Relaxed structures from a DFT study of the aqueous cleavage of the Si-O bond of SiF3-OSO2OH (a cluster model of SiO2 in sulfuric acid) by HF; 3 further explicit waters

They can include metastable forms and fragments. Learned potentials proposed many of the starting structures.

The reactants' complex (4 F, 8 H, 7 O, 1 S and 1 Si atoms, singlet), relaxed in B3LYP-D4 in a continuum of water:
21
pbc="F F F"
O 2.014 0.171 -1.15
S 1.214 -0.961 -1.597
O 1.56 -1.482 -2.891
O 0.994 -1.973 -0.573
O -0.292 -0.318 -1.8
Si -0.797 1.207 -1.637
F -0.679 1.764 -0.165
F 0.056 2.183 -2.548
F -2.286 1.315 -2.139
F 0.566 0.364 2.788
O -2.581 -0.421 0.249
O 2.197 1.304 1.336
O -0.612 -1.47 1.458
H 0.028 -1.702 0.719
H 1.305 0.78 2.149
H -3.165 -1.082 -0.158
H -3.157 0.113 0.821
H 3.096 1.152 1.671
H 2.155 0.865 0.452
H -1.447 -1.054 1.003
H -0.17 -0.753 2.013

The products' complex (4 F, 8 H, 7 O, 1 S and 1 Si atoms, singlet), relaxed in B3LYP-D4 in a continuum of water:
21
pbc="F F F"
O -0.593 1.81 -3.632
S -0.39 1.078 -2.41
O -0.711 -0.355 -2.516
O 1.186 1.165 -2.176
O -1.023 1.688 -1.235
Si 1.712 -0.465 1.566
F 2.509 -1.592 2.416
F 0.488 -1.627 1.248
F 2.91 0.659 1.854
F 1.99 -0.387 -0.053
O -1.151 -2.015 -0.673
O 0.528 0.508 2.234
O -1.704 0.838 1.079
H 1.47 0.631 -1.399
H -0.523 -1.846 0.095
H -0.988 -1.296 -1.403
H -2.067 -1.933 -0.347
H -1.454 1.109 0.126
H 0.835 1.358 2.591
H -2.201 0 1.04
H -0.823 0.673 1.597

An intermediate (4 F, 8 H, 7 O, 1 S and 1 Si atoms, singlet), relaxed in B3LYP-D4 in a continuum of water:
21
pbc="F F F"
O -0.371 -0.926 1.991
S 0.245 0.412 2.011
O -0.744 1.471 1.761
O 1.052 0.656 3.179
O 1.146 0.477 0.715
Si 2.294 -0.573 0.035
F 3.789 -0.009 -0.255
F 1.852 -2.066 -0.436
F 2.773 -1.159 1.518
F 1.808 0.017 -1.488
O -1.604 -1.744 -0.099
O -0.844 -0.047 -1.885
O -1.606 2.018 -0.575
H -1.339 -1.111 -0.863
H 0.144 -0.037 -1.893
H -1.141 -1.416 0.761
H -2.569 -1.679 0.031
H -1.318 1.241 -1.185
H -1.139 -0.175 -2.802
H -1.178 2.835 -0.894
H -1.25 1.816 0.371

An intermediate (4 F, 8 H, 7 O, 1 S and 1 Si atoms, singlet), relaxed in B3LYP-D4 in a continuum of water:
21
pbc="F F F"
O 2.422 -1.201 -2.69
S 1.464 -0.589 -1.82
O 0.178 -1.267 -1.733
O 1.207 0.854 -2.425
O 2.044 -0.36 -0.46
Si 1.521 0.748 1
F 1.014 1.643 2.305
F 2.592 1.892 0.459
F 2.654 -0.095 1.867
F 0.273 1.331 0.021
O -2.181 -0.31 -1.255
O 0.321 -0.624 1.454
O -2.281 -0.095 1.282
H 0.696 1.389 -1.773
H -1.257 -0.681 -1.451
H -2.539 0.791 1.592
H -2.287 -0.227 -0.231
H -0.658 -0.418 1.456
H 0.535 -1.12 2.262
H -2.875 -0.72 1.731
H -2.843 -0.942 -1.591
